Relaxed structures from a DFT study of these cases:
- an O vacancy with added 2 H near the interface of amorphous HfO2 on amorphous InGaZn4O7
- an O vacancy near the interface of amorphous HfO2 on amorphous InGaZn4O7

They can include metastable forms and reference structures, such as a clean host or a free molecule. Learned potentials proposed many of the starting structures, and made any amorphous part.

A periodic cell (Ga11H2Hf40In11O156Zn44, charge +2), relaxed in HSE06:
264
Lattice="11 0 0 0 11 0 0 0 26.5684" pbc="T T T"
O 4.434 8.623 0.034
O 10.967 7.132 0.547
O 2.986 6.474 0.593
In 1.497 2.562 0.847
O 6.791 8.989 0.891
O 9.726 9.511 0.908
Zn 0.13 10.843 1.038
Zn 7.348 7.121 1.105
O 1.916 10.032 1.191
O 6.177 5.561 1.29
Zn 2.885 8.402 1.308
Zn 5.893 1.825 1.44
O 5.187 0 1.481
O 1.322 4.519 1.455
In 7.989 10.529 1.571
Zn 4.41 5.997 1.929
O 10.868 1.614 2.01
Zn 3.328 0.09 2.095
Zn 10.17 7.913 2.201
O 7.806 1.457 2.259
O 2.622 1.874 2.466
Zn 5.553 9.194 2.467
O 5.354 3.277 2.572
O 8.878 4.131 2.685
Zn 6.9 4.382 2.697
Ga 9.294 2.373 2.756
O 8.421 7.245 2.788
O 4.235 7.85 2.756
Zn 1.467 5.196 3.223
O 3.448 5.479 3.614
O 7.052 9.967 3.567
Zn 0.975 1.857 3.72
In 3.717 3.23 3.747
O 0.095 6.502 3.673
O 10.278 9.16 3.934
O 3.962 10.555 3.952
In 9.019 5.697 4.133
Zn 5.752 0.214 4.395
O 1.716 3.546 4.426
Zn 8.199 8.654 4.418
O 9.943 1.868 4.487
Ga 3.7 7.162 4.454
O 7.059 4.87 4.62
O 2.198 8.338 4.604
Zn 10.125 10.934 4.719
Ga 0.406 7.929 4.801
O 4.986 2.07 5.037
O 1.28 0.314 5.092
Ga 2.736 10.041 5.164
Zn 6.334 3.363 5.501
O 8.241 7.179 5.679
O 5.046 7.427 5.652
Zn 0.983 4.632 5.939
O 9.991 4.93 5.867
Zn 9.527 3.031 6.092
Zn 6.482 6.143 6.062
O 8.893 10.432 6.122
O 6 10.851 6.379
O 2.233 5.989 6.458
O 0.03 7.905 6.588
Ga 1.176 1.318 6.667
O 7.737 2.415 6.749
Zn 4.646 1.293 6.776
Zn 5.338 8.988 6.775
Ga 7.664 0.507 6.948
O 0.406 2.938 6.939
O 5.349 4.525 6.907
O 3.337 9.586 6.868
In 9.429 6.527 7.327
O 2.835 1.157 7.447
Zn 10.14 9.535 7.352
Zn 3.668 5.239 7.506
O 0.171 0.202 7.737
Zn 1.865 7.497 7.666
O 7.627 5.495 8.032
In 6.577 3.638 8.428
O 6.318 8.321 8.389
O 5.243 2.006 8.512
Ga 2.646 10.416 8.465
Zn 0.622 3.864 8.725
O 7.693 0.238 8.757
O 10.655 5.554 8.763
O 9.377 8.363 8.761
O 3.502 6.841 8.918
O 1.499 8.995 8.876
O 2.584 4.094 8.952
Zn 3.303 2.304 9.214
Ga 0.245 0.873 9.456
Zn 4.61 8.323 9.489
Zn 5.731 0.5 9.602
In 6.705 6.424 9.626
O 4.186 10.217 9.607
O 10.683 2.543 9.819
In 7.692 9.318 9.792
O 2.036 0.699 9.857
O 5.347 4.847 10.066
In 10.925 8.887 10.272
Zn 8.24 1.315 10.433
O 7.36 3.082 10.437
O 10.123 10.822 10.404
In 3.307 5.446 10.471
Ga 10.231 5.883 10.492
O 8.387 6.074 10.92
O 6.037 7.929 10.904
O 4.052 2.034 11.052
O 0.47 7.088 11.121
O 6.885 10.943 11.095
Zn 5.552 3.279 11.351
O 8.897 8.838 11.494
In 3.323 10.929 11.523
Zn 8.388 4.225 11.668
Zn 10.749 2.585 11.762
O 10.377 4.512 11.751
O 1.592 9.756 11.965
O 2.269 4.545 12.092
O 3.682 6.824 12.147
Zn 2.032 7.902 12.183
Zn 9.411 10.569 12.239
O 9.072 1.548 12.309
Zn 2.733 2.619 12.403
Zn 8.209 7.378 12.518
Ga 5.135 7.889 12.594
O 4.682 9.68 12.616
Zn 6.35 10.726 12.937
O 0.993 1.791 12.984
Zn 0.606 5.387 13.037
O 5.104 3.937 13.173
O 3.695 0.9 13.465
O 6.497 6.953 13.481
O 8.155 4.046 13.644
Zn 3.461 5.089 13.616
Zn 1.05 10.814 13.672
O 6.516 1.566 13.792
O 1.367 7.069 13.813
Ga 8.248 2.19 13.856
O 9.506 6.678 13.853
O 10.174 9.947 13.915
Zn 6.411 5.013 14.001
Zn 10.751 8.098 14.307
O 7.132 9.511 14.286
O 2.92 3.162 14.424
Zn 4.037 10.221 14.597
Hf 4.772 2.211 14.671
O 10.912 4.239 14.663
O 4.481 8.163 14.768
O 2.152 9.678 14.904
Hf 1.095 2.624 14.963
O 9.291 1.552 15.232
Hf 9.242 5.272 15.201
Hf 2.563 7.672 15.447
Hf 8.711 10.214 15.38
O 3.087 5.715 15.45
Hf 6.475 7.789 15.548
O 0.94 0.804 15.621
O 7.247 5.731 15.662
O 4.711 0.675 16.03
O 5.106 3.74 16.067
O 8.454 8.257 16.099
H 8.361 3.67 16.233
O 0.602 7.989 16.172
O 7.457 0.442 16.421
O 10.15 9.993 16.745
O 1.781 3.265 16.805
Hf 1.256 10.207 16.848
O 9.769 5.926 17.034
O 5.386 6.599 17.029
O 5.858 9.106 16.998
Hf 3.348 4.585 17.118
Hf 8.667 1.903 17.228
O 2.872 8.752 17.203
H 10.711 4.209 17.283
Hf 6.538 4.788 17.456
Hf 10.086 7.951 17.505
Hf 5.807 0.082 17.619
O 10.374 3.606 17.96
O 1.975 0.597 18.091
O 7.307 3.009 18.217
Hf 4.456 7.96 18.197
O 10.188 1.135 18.309
O 2.933 6.208 18.275
Hf 1.005 2.2 18.524
O 4.871 4.337 18.514
O 0.332 9.323 18.698
O 7.626 0.485 18.823
O 7.68 5.91 18.769
O 8.719 8.695 18.886
O 4.729 9.917 18.955
O 5.143 1.53 19.179
O 2.345 3.785 19.168
O 0.165 6.701 19.165
Hf 9.539 5.198 19.264
Hf 9.397 10.594 19.582
O 5.631 7.47 19.825
Hf 1.825 5.671 20.047
Hf 4.209 3.263 20.108
Hf 7.251 2.037 20.299
O 8.734 3.608 20.274
Hf 7.659 7.716 20.287
Hf 1.146 8.879 20.438
O 0.669 2.007 20.517
Hf 4.406 0.02 20.555
O 2.754 7.57 20.564
O 2.443 10.376 20.638
O 10.957 4.684 20.747
O 9.006 1.136 20.821
O 8.99 6.42 20.939
O 5.947 3.477 21.059
O 10.904 10.401 21.06
O 3.392 1.706 21.194
O 3.52 4.959 21.178
O 8.382 9.55 21.23
O 6.239 0.537 21.356
Hf 10.043 2.746 21.58
Hf 4.716 7.433 21.674
Hf 1.623 0.79 21.914
O 4.76 9.496 21.874
O 0.002 7.998 22.023
O 6.742 8.022 22.143
O 1.417 5.947 22.303
Hf 10.233 5.922 22.497
O 7.881 2.598 22.591
O 5.757 5.92 22.582
Hf 6.654 10.073 22.693
O 1.707 3.17 22.902
Hf 9.967 9.897 22.886
O 10.846 1.18 22.951
Hf 6.548 4.112 22.957
O 1.565 9.748 23.042
Hf 2.897 4.626 23.117
O 10.309 3.975 23.195
O 3.588 7.371 23.344
O 8.285 5.52 23.423
Hf 1.557 7.716 23.47
O 8.336 10.927 23.515
O 4.618 3.505 23.586
O 2.381 0.979 23.837
O 8.893 8.299 23.765
Hf 7.154 7.122 24.09
O 5.774 0.634 24.177
Hf 0.535 2.473 24.52
O 10.965 6.748 24.463
O 6.135 8.94 24.461
Hf 7.766 1.519 24.635
Hf 4.089 1.911 24.848
O 2.453 5.708 24.791
O 10.78 9.733 24.803
O 7.196 3.587 24.924
Zn 9.15 4.156 24.889
O 9.549 2.129 25.098
Hf 1.873 10.437 25.108
O 5.637 6.125 25.197
O 2.141 8.397 25.29
Hf 3.94 7.148 25.421
O 2.423 2.959 25.563
O 3.731 0.06 25.741
O 0.005 4.134 25.726
Hf 9.871 8.133 25.666
O 8.206 7.045 25.9
Hf 5.608 10.201 26.033
O 0.83 0.951 26.054
Zn 5.944 4.419 26.243
O 7.339 0.381 26.268
O 5.152 2.619 26.354
Hf 1.113 5.671 26.383

A periodic cell (Ga11H2Hf40In11O156Zn44), relaxed in HSE06:
264
Lattice="11 0 0 0 11 0 0 0 26.5684" pbc="T T T"
O 4.378 8.635 0.11
O 10.942 7.132 0.546
O 2.941 6.502 0.63
In 1.486 2.53 0.833
O 6.768 8.987 0.898
O 9.712 9.517 0.875
Zn 0.166 10.804 1.043
Zn 7.333 7.12 1.106
O 6.161 5.561 1.318
Zn 5.898 1.804 1.405
Zn 2.848 8.396 1.4
O 1.308 4.491 1.451
O 1.845 9.977 1.547
O 5.147 10.993 1.508
In 7.981 10.525 1.556
Zn 4.405 6.04 1.941
O 10.877 1.605 2.006
Zn 3.315 0.082 2.176
Zn 10.169 7.936 2.183
O 7.822 1.442 2.285
O 2.63 1.89 2.465
Zn 5.54 9.183 2.481
O 5.405 3.232 2.591
O 8.895 4.127 2.686
Zn 6.915 4.379 2.7
Ga 9.309 2.367 2.754
O 8.431 7.246 2.781
O 4.243 7.835 2.837
Zn 1.482 5.18 3.206
O 3.462 5.452 3.613
O 7.057 9.963 3.565
Zn 0.992 1.859 3.713
In 3.745 3.227 3.734
O 0.117 6.5 3.661
O 10.274 9.162 3.922
O 3.994 10.577 4.016
In 9.043 5.703 4.124
Zn 5.79 0.226 4.401
O 1.738 3.543 4.43
Zn 8.213 8.661 4.412
O 9.97 1.875 4.489
Ga 3.681 7.105 4.536
O 7.089 4.878 4.625
O 2.207 8.338 4.615
Zn 10.149 10.937 4.717
Ga 0.414 7.939 4.777
O 5.017 2.078 5.042
O 1.29 0.307 5.092
Ga 2.747 10.033 5.178
Zn 6.369 3.365 5.499
O 8.273 7.188 5.67
O 5.061 7.401 5.697
Zn 1.033 4.668 5.925
O 10.032 4.947 5.857
Zn 9.567 3.049 6.09
Zn 6.523 6.141 6.088
O 8.913 10.427 6.114
O 2.329 6.045 6.361
O 6.025 10.851 6.389
O 0.066 7.918 6.571
Ga 1.198 1.333 6.655
O 7.774 2.42 6.741
Zn 4.678 1.306 6.774
Zn 5.362 8.984 6.789
Ga 7.695 0.512 6.946
O 0.457 2.968 6.921
O 5.367 4.511 6.901
O 3.336 9.532 6.883
In 9.459 6.553 7.322
O 2.862 1.134 7.417
Zn 10.183 9.551 7.356
Zn 3.704 5.272 7.5
Zn 1.965 7.59 7.589
O 0.151 0.255 7.717
O 7.632 5.526 8.005
In 6.585 3.658 8.437
O 6.345 8.339 8.401
O 5.259 2.013 8.51
Ga 2.681 10.435 8.469
Zn 0.651 3.873 8.718
O 10.669 5.55 8.734
O 9.403 8.373 8.746
O 7.721 0.252 8.752
O 1.495 9.045 8.831
O 2.617 4.12 8.913
O 3.526 6.873 8.89
Zn 3.327 2.33 9.223
Ga 0.269 0.891 9.448
Zn 4.65 8.332 9.534
Zn 5.753 0.517 9.613
In 6.744 6.442 9.637
O 4.211 10.228 9.604
O 2.066 0.735 9.835
O 10.707 2.561 9.801
In 7.723 9.329 9.804
O 5.371 4.865 10.043
In 10.963 8.907 10.273
Zn 8.259 1.336 10.411
O 7.378 3.111 10.42
O 10.151 10.83 10.384
In 3.332 5.476 10.457
Ga 10.275 5.902 10.467
O 8.433 6.093 10.898
O 6.08 7.938 10.921
O 4.077 2.058 11.05
O 0.536 7.096 11.054
O 6.91 10.952 11.087
Zn 5.574 3.303 11.367
O 8.941 8.844 11.48
In 3.363 10.948 11.53
Zn 8.429 4.252 11.664
O 10.421 4.532 11.71
Zn 10.783 2.607 11.755
O 1.62 9.768 11.9
O 2.326 4.55 12.057
O 3.73 6.863 12.094
O 9.086 1.564 12.238
Zn 2.075 7.921 12.163
Zn 9.455 10.587 12.238
Zn 2.735 2.608 12.434
Zn 8.279 7.385 12.533
O 4.731 9.692 12.59
Ga 5.174 7.893 12.655
Zn 6.388 10.731 12.945
O 0.997 1.825 12.978
Zn 0.659 5.358 13.026
O 5.159 3.965 13.175
O 3.732 0.897 13.45
O 6.578 6.955 13.486
O 8.201 4.048 13.617
Zn 3.497 5.047 13.607
Zn 1.083 10.809 13.637
O 6.515 1.582 13.752
Ga 8.246 2.194 13.782
O 1.413 7.048 13.752
O 9.543 6.682 13.87
O 10.212 9.92 13.876
Zn 6.484 5.013 14.031
Zn 10.806 8.093 14.313
O 7.189 9.553 14.312
O 2.944 3.158 14.418
O 10.976 4.263 14.597
Zn 4.09 10.218 14.587
Hf 4.784 2.221 14.68
O 4.581 8.15 14.713
O 2.223 9.589 14.793
O 9.259 1.435 15.09
Hf 1.089 2.612 15.059
Hf 9.36 5.285 15.265
O 1.122 0.702 15.446
O 3.174 5.723 15.407
Hf 2.601 7.663 15.395
Hf 8.777 10.251 15.403
Hf 6.558 7.781 15.566
O 7.322 5.711 15.691
O 4.808 0.666 16.004
H 8.521 3.699 16.127
O 5.165 3.754 16.059
O 0.673 7.829 16.143
O 8.497 8.274 16.138
O 7.658 0.423 16.64
H 10.857 2.37 16.584
O 10.317 9.925 16.633
O 1.953 3.314 16.811
Hf 1.364 10.224 16.836
O 5.408 6.585 17.01
O 5.919 9.095 17.014
Hf 8.951 2.06 17.137
Hf 3.426 4.659 17.104
O 9.773 5.954 17.092
O 2.957 8.778 17.122
Hf 6.58 4.759 17.475
Hf 10.177 7.953 17.506
Hf 5.888 0.073 17.647
O 1.884 0.695 18.025
O 7.396 2.958 18.146
Hf 4.487 7.966 18.171
O 10.108 0.977 18.349
O 10.184 3.54 18.311
O 2.976 6.26 18.297
Hf 0.883 2.348 18.421
O 4.903 4.331 18.528
O 0.51 9.241 18.614
O 7.651 5.904 18.789
O 8.811 8.666 18.943
O 4.704 9.933 18.932
O 7.401 0.285 19.095
O 5.118 1.567 19.195
O 2.293 3.838 19.212
Hf 9.533 5.161 19.249
O 0.171 6.702 19.214
Hf 9.256 10.629 19.615
O 5.606 7.468 19.834
Hf 4.15 3.275 20.102
Hf 1.798 5.698 20.06
Hf 7.175 2.04 20.311
Hf 7.644 7.711 20.293
Hf 1.111 8.889 20.431
Hf 4.371 0.03 20.537
O 0.606 2.039 20.483
O 8.552 3.702 20.476
O 2.703 7.584 20.624
O 2.398 10.405 20.581
O 10.895 4.706 20.807
O 8.932 1.183 20.857
O 8.939 6.445 20.991
O 10.831 10.389 21.032
O 5.863 3.455 21.108
O 3.338 1.719 21.167
O 3.523 5.011 21.197
O 8.308 9.552 21.301
O 6.132 0.581 21.455
Hf 10.001 2.784 21.544
Hf 4.673 7.407 21.673
Hf 1.561 0.822 21.825
O 4.704 9.481 21.852
O 10.941 7.995 22.047
O 6.684 8.012 22.16
O 1.38 5.95 22.324
Hf 10.184 5.911 22.497
O 5.72 5.915 22.638
O 7.771 2.527 22.709
Hf 6.571 10.07 22.713
O 10.82 1.184 22.942
O 1.683 3.227 22.918
Hf 9.88 9.876 22.851
Hf 6.514 4.091 22.979
O 1.568 9.736 22.965
Hf 2.892 4.666 23.131
O 10.258 3.945 23.22
O 3.547 7.34 23.354
O 8.241 5.497 23.463
Hf 1.512 7.72 23.452
O 4.584 3.508 23.625
O 8.269 10.887 23.571
O 2.384 0.997 23.751
O 8.835 8.272 23.777
Hf 7.091 7.105 24.091
O 5.703 0.614 24.242
Hf 0.482 2.497 24.492
O 10.945 6.741 24.482
O 6.041 8.921 24.491
Hf 7.732 1.526 24.639
O 10.763 9.694 24.739
Hf 4.042 1.901 24.848
O 2.437 5.708 24.836
Zn 9.096 4.159 24.916
O 7.146 3.592 24.985
Hf 1.822 10.459 24.956
O 9.513 2.115 25.127
O 5.581 6.146 25.249
O 2.132 8.449 25.262
Hf 3.892 7.188 25.446
O 2.357 2.939 25.552
Hf 9.837 8.119 25.646
O 10.952 4.138 25.74
O 3.634 0.046 25.756
O 8.176 7.03 25.907
O 0.813 0.898 26.032
Hf 5.537 10.209 26.056
O 7.249 0.417 26.318
Zn 5.879 4.423 26.264
O 5.058 2.632 26.382
Hf 1.077 5.66 26.392

A periodic cell (Ga11H2Hf40In11O156Zn44), relaxed in HSE06:
264
Lattice="11 0 0 0 11 0 0 0 26.5684" pbc="T T T"
O 4.388 8.606 0.119
O 10.95 7.113 0.546
O 2.947 6.476 0.638
In 1.495 2.514 0.835
O 6.764 8.954 0.918
O 9.714 9.493 0.886
Zn 0.158 10.789 1.042
Zn 7.338 7.091 1.101
O 6.162 5.537 1.316
Zn 5.904 1.775 1.422
Zn 2.861 8.365 1.431
O 1.306 4.472 1.452
O 1.859 9.959 1.484
O 5.158 10.963 1.514
In 7.977 10.492 1.573
O 10.879 1.585 2.007
Zn 4.416 6.027 1.966
Zn 3.318 0.057 2.161
Zn 10.167 7.914 2.182
O 7.828 1.416 2.279
O 2.635 1.865 2.46
Zn 5.527 9.139 2.502
O 5.413 3.204 2.599
Ga 9.309 2.348 2.749
O 8.893 4.107 2.677
Zn 6.914 4.357 2.699
O 8.43 7.225 2.779
O 4.22 7.801 2.876
Zn 1.481 5.16 3.202
O 3.462 5.405 3.602
O 7.038 9.942 3.577
Zn 0.991 1.834 3.707
In 3.746 3.198 3.733
O 0.114 6.485 3.663
O 10.253 9.149 3.927
O 3.97 10.572 4.019
In 9.043 5.682 4.115
Zn 5.766 0.188 4.426
O 1.732 3.514 4.423
Zn 8.202 8.646 4.411
O 9.958 1.862 4.488
O 7.092 4.861 4.624
Ga 3.608 7.03 4.604
O 2.18 8.34 4.588
Zn 10.13 10.928 4.717
Ga 0.398 7.929 4.78
O 5.018 2.059 5.048
O 1.269 0.293 5.085
Ga 2.724 10.017 5.176
Zn 6.373 3.346 5.499
O 8.27 7.174 5.663
O 5.034 7.373 5.717
Zn 1.038 4.66 5.897
O 10.035 4.934 5.851
Zn 9.56 3.033 6.088
Zn 6.512 6.13 6.074
O 8.883 10.417 6.107
O 2.368 6.07 6.223
O 5.981 10.821 6.419
Ga 1.192 1.32 6.648
O 0.078 7.92 6.584
O 7.763 2.403 6.743
Zn 4.673 1.315 6.788
Ga 7.661 0.493 6.943
O 0.46 2.962 6.912
O 5.357 4.488 6.892
Zn 5.295 8.935 6.856
O 3.254 9.479 6.899
In 9.447 6.542 7.303
Zn 10.148 9.546 7.343
O 2.857 1.105 7.401
Zn 3.711 5.315 7.445
Zn 2.01 7.661 7.544
O 0.141 0.239 7.706
O 7.616 5.531 8.003
O 5.232 2.026 8.536
In 6.562 3.676 8.452
O 6.256 8.334 8.465
Ga 2.662 10.44 8.498
O 7.687 0.242 8.749
Zn 0.629 3.87 8.705
O 10.668 5.561 8.705
O 9.348 8.367 8.731
O 3.512 6.875 8.758
O 2.589 4.148 8.901
O 1.487 9.05 8.905
Zn 3.305 2.361 9.222
Ga 0.252 0.89 9.434
Zn 5.742 0.494 9.59
In 6.729 6.49 9.624
O 4.182 10.239 9.642
Zn 4.555 8.303 9.726
O 2.051 0.785 9.817
O 10.68 2.559 9.786
In 7.685 9.336 9.85
O 5.358 4.921 10.055
In 10.874 8.89 10.236
Zn 8.246 1.345 10.395
O 7.35 3.127 10.436
In 3.314 5.547 10.393
Ga 10.241 5.915 10.425
O 10.117 10.839 10.356
O 8.418 6.095 10.889
O 6.241 8.018 10.985
O 4.013 2.147 11.08
O 0.496 7.1 11.074
O 6.903 10.986 11.089
Zn 5.542 3.356 11.381
O 8.983 8.848 11.497
In 3.337 0.046 11.554
O 3.743 7.334 11.563
Zn 10.767 2.628 11.74
Zn 8.447 4.259 11.65
O 10.446 4.549 11.651
O 1.576 9.963 11.99
O 2.47 4.728 12.126
Zn 2.055 8.121 12.067
O 9.089 1.568 12.214
Zn 9.519 10.597 12.242
Zn 2.706 2.709 12.466
Zn 8.252 7.389 12.537
Ga 5.159 7.995 12.633
O 4.726 9.806 12.625
Zn 0.721 5.548 12.87
Zn 6.416 10.751 12.943
O 0.971 1.928 13.028
O 5.154 3.997 13.218
O 3.655 0.98 13.489
O 6.511 6.97 13.466
O 8.234 4.024 13.619
O 6.469 1.601 13.723
Ga 8.208 2.167 13.738
O 1.492 7.234 13.671
Zn 3.493 4.984 13.814
Zn 1.046 10.929 13.754
O 9.488 6.663 13.915
O 10.214 9.943 13.907
Zn 6.516 5.04 14.014
Zn 10.758 8.076 14.286
O 7.189 9.545 14.298
O 0.146 4.511 14.422
O 2.911 3.195 14.492
O 4.506 8.157 14.628
Zn 4.072 10.276 14.598
Hf 4.77 2.232 14.699
O 2.187 9.781 14.958
O 9.169 1.39 15.055
Hf 1.005 2.777 15.05
Hf 9.393 5.154 15.257
Hf 2.562 7.737 15.385
Hf 8.755 10.258 15.415
O 3.099 5.787 15.518
Hf 6.559 7.778 15.543
O 0.893 0.899 15.632
O 7.323 5.762 15.652
O 4.807 0.683 16.009
H 10.224 3.213 16.042
O 5.102 3.773 16.074
O 0.631 7.803 16.099
H 8.166 3.765 16.195
O 8.451 8.278 16.169
O 7.638 0.438 16.648
O 10.283 9.889 16.644
O 1.788 3.369 16.859
Hf 1.309 10.298 16.889
O 5.421 6.583 17.008
O 5.861 9.103 16.962
Hf 8.917 2.125 17.101
O 9.772 5.9 17.073
Hf 3.367 4.647 17.181
O 2.909 8.752 17.166
Hf 6.587 4.75 17.423
Hf 10.155 7.916 17.476
Hf 5.888 0.063 17.652
O 1.947 0.71 18.101
O 10.157 0.984 18.234
O 7.376 2.905 18.193
Hf 4.486 7.958 18.161
O 10.211 3.478 18.294
O 2.998 6.243 18.382
Hf 0.913 2.321 18.542
O 4.907 4.302 18.53
O 0.465 9.253 18.622
O 7.664 5.859 18.768
O 8.816 8.64 18.935
O 4.718 9.908 18.943
O 7.422 0.223 19.088
O 5.136 1.538 19.2
O 2.323 3.82 19.233
Hf 9.542 5.126 19.239
O 0.185 6.673 19.209
Hf 9.3 10.607 19.56
O 5.615 7.455 19.831
Hf 4.189 3.26 20.12
Hf 1.8 5.683 20.107
Hf 7.194 2.005 20.267
Hf 7.66 7.698 20.291
Hf 1.11 8.872 20.428
Hf 4.382 0.005 20.546
O 0.611 2.023 20.531
O 8.563 3.683 20.464
O 2.409 10.376 20.602
O 2.686 7.566 20.689
O 8.966 1.165 20.792
O 10.898 4.675 20.81
O 8.952 6.419 20.977
O 10.843 10.376 21.027
O 5.9 3.413 21.119
O 3.347 1.697 21.167
O 3.549 4.988 21.219
O 8.339 9.533 21.284
O 6.153 0.559 21.448
Hf 9.968 2.765 21.582
Hf 4.697 7.378 21.676
Hf 1.58 0.791 21.861
O 4.719 9.457 21.861
O 10.962 7.967 22.035
O 6.702 7.997 22.16
O 1.391 5.905 22.336
Hf 10.192 5.898 22.503
O 5.763 5.886 22.633
O 7.863 2.521 22.712
Hf 6.592 10.053 22.708
Hf 9.903 9.854 22.849
O 1.708 3.183 22.927
O 10.826 1.157 22.958
Hf 6.552 4.062 22.977
O 1.553 9.723 22.981
Hf 2.912 4.625 23.15
O 10.286 3.934 23.238
O 3.578 7.303 23.363
Hf 1.546 7.694 23.435
O 8.266 5.474 23.468
O 4.614 3.48 23.627
O 8.29 10.868 23.562
O 2.404 0.958 23.77
O 8.861 8.242 23.765
Hf 7.106 7.085 24.09
O 5.729 0.598 24.237
Hf 0.5 2.473 24.505
O 10.972 6.73 24.477
O 6.068 8.901 24.494
Hf 7.757 1.492 24.654
O 2.455 5.675 24.843
O 10.763 9.689 24.759
Hf 4.068 1.872 24.854
Zn 9.115 4.132 24.924
O 7.163 3.56 24.982
Hf 1.833 10.428 24.986
O 9.531 2.092 25.148
O 5.598 6.121 25.247
O 2.147 8.416 25.25
Hf 3.904 7.155 25.46
O 2.381 2.915 25.553
Hf 9.854 8.1 25.643
O 10.973 4.114 25.747
O 3.659 0.019 25.759
O 8.188 7.017 25.905
O 0.828 0.886 26.041
Hf 5.553 10.174 26.066
O 7.274 0.37 26.316
Zn 5.891 4.397 26.262
O 5.083 2.601 26.388
Hf 1.091 5.644 26.394
